Relaxed point defects in In2ZnGeN4 (Pmn21)

Each is one defect in a periodic cell, named by the atoms that it adds and removes. Nearby atoms may have rearranged, and its site needn't be the most stable one. Unless it was free, the lattice is the bulk crystal's, which may come from another functional.

In in place of one N atom (Ge8In17N31Zn8, charge +1, atomic moments summing to 0.7 μB), loosely relaxed in r2SCAN+rVV10:
64
Lattice="6.7227 5.7976 -5.4442 6.7227 -5.7976 -5.4442 -6.7227 5.7976 -5.4442" pbc="T T T"
N 6.725 5.016 -14.309
In 5.034 4.039 -13.523
In 8.411 4.03 -13.523
N 6.721 0.946 -11.725
N 3.358 0.759 -11.578
N 10.088 0.762 -11.582
N 1.785 3.924 -11.545
N 3.296 6.552 -11.541
N 1.794 9.782 -11.462
N 4.917 4.014 -11.375
N 8.535 4.011 -11.376
In 1.689 1.877 -10.854
In 5.005 1.915 -10.93
In 8.439 1.913 -10.928
Ge 3.293 4.821 -10.856
Zn 0.001 10.666 -10.886
Zn 6.725 4.876 -10.835
In 1.678 7.742 -10.825
In -0.044 4.901 -9.626
N 3.357 -0.879 -8.996
N 10.09 -0.877 -9.008
N 3.2 4.837 -8.97
N 5.103 1.902 -8.789
N 8.34 1.905 -8.787
N 6.722 5.021 -8.822
N 6.728 -0.726 -8.706
N -1.632 1.695 -8.702
N 1.629 1.702 -8.7
N -1.64 7.802 -8.654
N 1.627 7.792 -8.657
In 4.967 -1.987 -8.312
In 8.492 -1.999 -8.33
Ge 6.722 1.156 -8.263
Ge 0 0.924 -8.16
In 5.001 3.958 -8.173
In 8.441 3.96 -8.169
Ge -0.009 6.957 -8.163
Zn 3.437 0.909 -8.125
Zn 10.003 0.905 -8.127
Zn -3.306 6.699 -8.138
Zn 3.301 6.699 -8.141
In -1.688 3.671 -7.915
In 1.667 3.692 -7.943
Zn 6.753 -0.853 -6.581
N 6.723 1.138 -6.398
N 6.724 -4.875 -6.25
N -0.002 0.904 -6.291
N 4.963 -1.859 -6.073
N 3.428 0.755 -6.095
N 4.932 3.985 -6.022
N -1.787 3.912 -5.813
N 1.788 3.917 -5.834
In 5.035 -3.922 -5.411
Ge 3.431 -0.974 -5.409
In -1.703 1.763 -5.393
In 1.703 1.77 -5.409
In 5.045 1.947 -5.381
Ge -3.39 4.853 -5.403
Zn 0.002 4.907 -5.401
Ge 3.391 4.853 -5.414
N 3.526 -0.962 -3.521
N -1.59 1.745 -3.259
N 1.588 1.737 -3.273
Ge 0 0.936 -2.658

In in place of one N atom (Ge8In17N31Zn8, charge -1, atomic moments summing to 0.7 μB), loosely relaxed in r2SCAN+rVV10:
64
Lattice="6.7227 5.7976 -5.4442 6.7227 -5.7976 -5.4442 -6.7227 5.7976 -5.4442" pbc="T T T"
N 6.586 4.93 -14.305
In 8.365 4.014 -13.613
In 4.965 3.873 -13.518
N 6.689 0.977 -11.732
N 10.095 0.781 -11.581
N 1.755 4.025 -11.633
N 3.31 6.576 -11.585
N 8.506 3.955 -11.464
N 4.869 3.918 -11.383
N 1.773 9.748 -11.42
In 1.742 1.881 -11.276
In 8.407 1.888 -10.9
Ge 3.292 4.844 -10.898
Zn 6.688 4.807 -10.858
Zn 0.033 4.881 -10.907
In 4.946 1.84 -10.843
In 1.681 7.688 -10.817
N 3.424 -1.011 -9.037
N 10.108 -0.89 -8.981
N 3.38 5.069 -9.048
N 6.697 4.959 -8.859
N -0.049 5.168 -8.89
N 6.681 -0.716 -8.847
N -1.715 1.819 -8.715
In 1.926 1.929 -8.733
N 5.309 1.868 -8.728
N 8.351 1.851 -8.749
N -1.646 7.665 -8.749
N 1.54 7.71 -8.674
In 8.374 -1.886 -8.352
In -1.611 3.895 -8.172
In 4.944 3.917 -8.197
Ge -0.07 6.867 -8.15
In 5.112 -1.947 -8.129
Ge -0.18 0.875 -8.129
Zn 10.033 0.928 -8.137
Ge 6.829 0.992 -8.131
In 8.381 3.9 -8.129
Zn 3.371 6.842 -8.15
Zn 3.89 0.663 -8.026
In 1.675 4.338 -7.96
N 6.732 0.957 -6.272
N -3.279 6.449 -6.317
N -0.102 0.824 -6.224
N 3.418 0.699 -6.075
N 4.966 -1.874 -5.988
N -1.765 3.927 -6.019
N 4.908 3.972 -6.039
N 1.741 4.064 -5.791
In 1.659 1.88 -5.612
Ge -3.344 4.801 -5.475
In 5.086 -3.948 -5.417
Ge 3.372 -1.039 -5.409
In -1.738 1.866 -5.44
In 5.042 1.926 -5.438
Zn -0.083 4.939 -5.415
Ge 3.389 4.869 -5.384
Zn 6.701 4.881 -5.443
N 3.366 -1.028 -3.564
N 1.561 1.793 -3.379
N -1.57 1.844 -3.309
Zn 3.361 0.848 -2.866
Ge -0.025 0.912 -2.806
N -0.027 0.873 -0.95

In in place of one Zn atom (Ge8In17N32Zn7, charge +1), loosely relaxed in r2SCAN+rVV10:
64
Lattice="6.7227 5.7976 -5.4442 6.7227 -5.7976 -5.4442 -6.7227 5.7976 -5.4442" pbc="T T T"
N 6.725 5.051 -14.322
In 5.063 3.933 -13.603
In 8.388 3.933 -13.604
N 6.726 0.925 -11.725
N 3.347 6.544 -11.588
N 1.837 3.908 -11.493
N 1.788 9.772 -11.462
N 4.954 3.958 -11.449
N 8.498 3.958 -11.449
In 1.713 1.829 -10.88
In 5.034 1.882 -10.887
In 8.418 1.882 -10.887
Ge 3.388 4.821 -10.884
Zn 6.726 4.877 -10.893
In 1.722 7.722 -10.877
N 3.35 -0.916 -9.022
N 10.101 -0.917 -9.021
N 3.35 4.867 -9.023
N 6.725 5.048 -8.87
N 6.726 -0.754 -8.825
N 0.003 5.033 -8.792
N -1.578 1.847 -8.729
N 1.583 1.847 -8.729
N 5.142 1.851 -8.732
N 8.309 1.851 -8.732
N -1.573 7.646 -8.725
N 1.579 7.646 -8.725
In 5.031 -1.901 -8.225
In 8.421 -1.901 -8.225
Zn 3.371 0.916 -8.169
Zn 10.08 0.916 -8.169
Ge 0.003 0.975 -8.168
Ge 6.726 0.998 -8.186
In 5.057 3.932 -8.171
In 8.394 3.932 -8.171
Zn 3.357 6.71 -8.174
In -1.693 3.903 -8.115
In 1.699 3.903 -8.115
Ge 0.003 6.794 -8.139
N 6.726 -4.86 -6.298
N 0.003 0.918 -6.305
N 6.726 1.012 -6.306
N -3.339 6.544 -6.154
N 3.345 6.544 -6.154
N 3.382 0.747 -6.143
N 4.892 -1.889 -6.048
N -1.776 3.941 -5.972
N 1.783 3.94 -5.972
N 4.941 3.975 -6.017
In 6.726 -0.934 -5.47
Zn 6.726 4.884 -5.456
In 5.016 -3.969 -5.436
Ge 3.341 -0.976 -5.44
In 1.692 1.85 -5.446
In -1.687 1.85 -5.445
In 5.008 1.925 -5.433
Ge -3.356 4.827 -5.44
Ge 3.363 4.827 -5.44
Zn 0.004 4.88 -5.435
N 3.378 -0.93 -3.578
N -1.581 1.824 -3.292
N 1.587 1.823 -3.292
Zn 3.372 0.913 -2.73
Ge 0.003 0.973 -2.72

In in place of one Ge atom (Ge7In17N32Zn8, charge -1), relaxed in r2SCAN+rVV10:
64
Lattice="6.7227 5.7976 -5.4442 6.7227 -5.7976 -5.4442 -6.7227 5.7976 -5.4442" pbc="T T T"
N 6.723 4.825 -14.397
In 5.044 3.881 -13.605
In 8.401 3.881 -13.606
N 6.723 0.932 -11.743
N 3.366 6.558 -11.592
N 1.781 3.984 -11.467
N 1.807 9.733 -11.474
N 4.935 3.939 -11.445
N 8.511 3.938 -11.445
In 1.711 1.901 -10.908
In 5.025 1.863 -10.883
In 8.421 1.863 -10.883
Ge 3.366 4.833 -10.889
Zn 0.001 4.883 -10.886
In 1.695 7.671 -10.882
Zn 6.725 4.866 -10.848
N 3.358 -0.93 -9.016
N 10.088 -0.93 -9.016
N 3.387 4.906 -9.031
N 6.723 -0.741 -8.871
N 0.001 5.034 -8.858
N -1.78 1.942 -8.794
N 1.781 1.942 -8.793
N 6.723 5.032 -8.814
N 5.163 1.84 -8.735
N 8.283 1.84 -8.735
N -1.592 7.6 -8.731
N 1.592 7.599 -8.731
In 5.057 -1.856 -8.166
In 8.389 -1.856 -8.166
Zn 3.389 0.931 -8.176
Zn 10.057 0.932 -8.176
In 0 0.969 -8.18
Ge 6.723 0.981 -8.16
In -1.699 3.947 -8.164
In 1.701 3.947 -8.165
In 5.038 3.908 -8.174
In 8.408 3.908 -8.174
Zn 3.371 6.715 -8.167
Ge 0 6.763 -8.165
N 6.724 -4.869 -6.276
N 6.723 0.933 -6.294
N -3.356 6.539 -6.153
N 3.357 6.539 -6.153
N 3.358 0.76 -6.147
N 0 0.919 -6.089
N 4.942 -1.813 -6.022
N 4.918 3.937 -6.03
N -1.777 3.964 -5.997
N 1.779 3.964 -5.997
In 5.013 -3.897 -5.465
Zn 6.724 4.845 -5.485
Zn 0.001 4.881 -5.454
Ge 3.358 -0.964 -5.444
In -1.7 1.89 -5.406
In 1.701 1.891 -5.407
In 5.028 1.874 -5.438
Ge -3.362 4.822 -5.437
Ge 3.364 4.822 -5.437
N 3.336 -0.892 -3.586
N -1.583 1.862 -3.238
N 1.584 1.862 -3.239
Zn 3.352 0.918 -2.723
Ge 0.001 0.978 -2.705
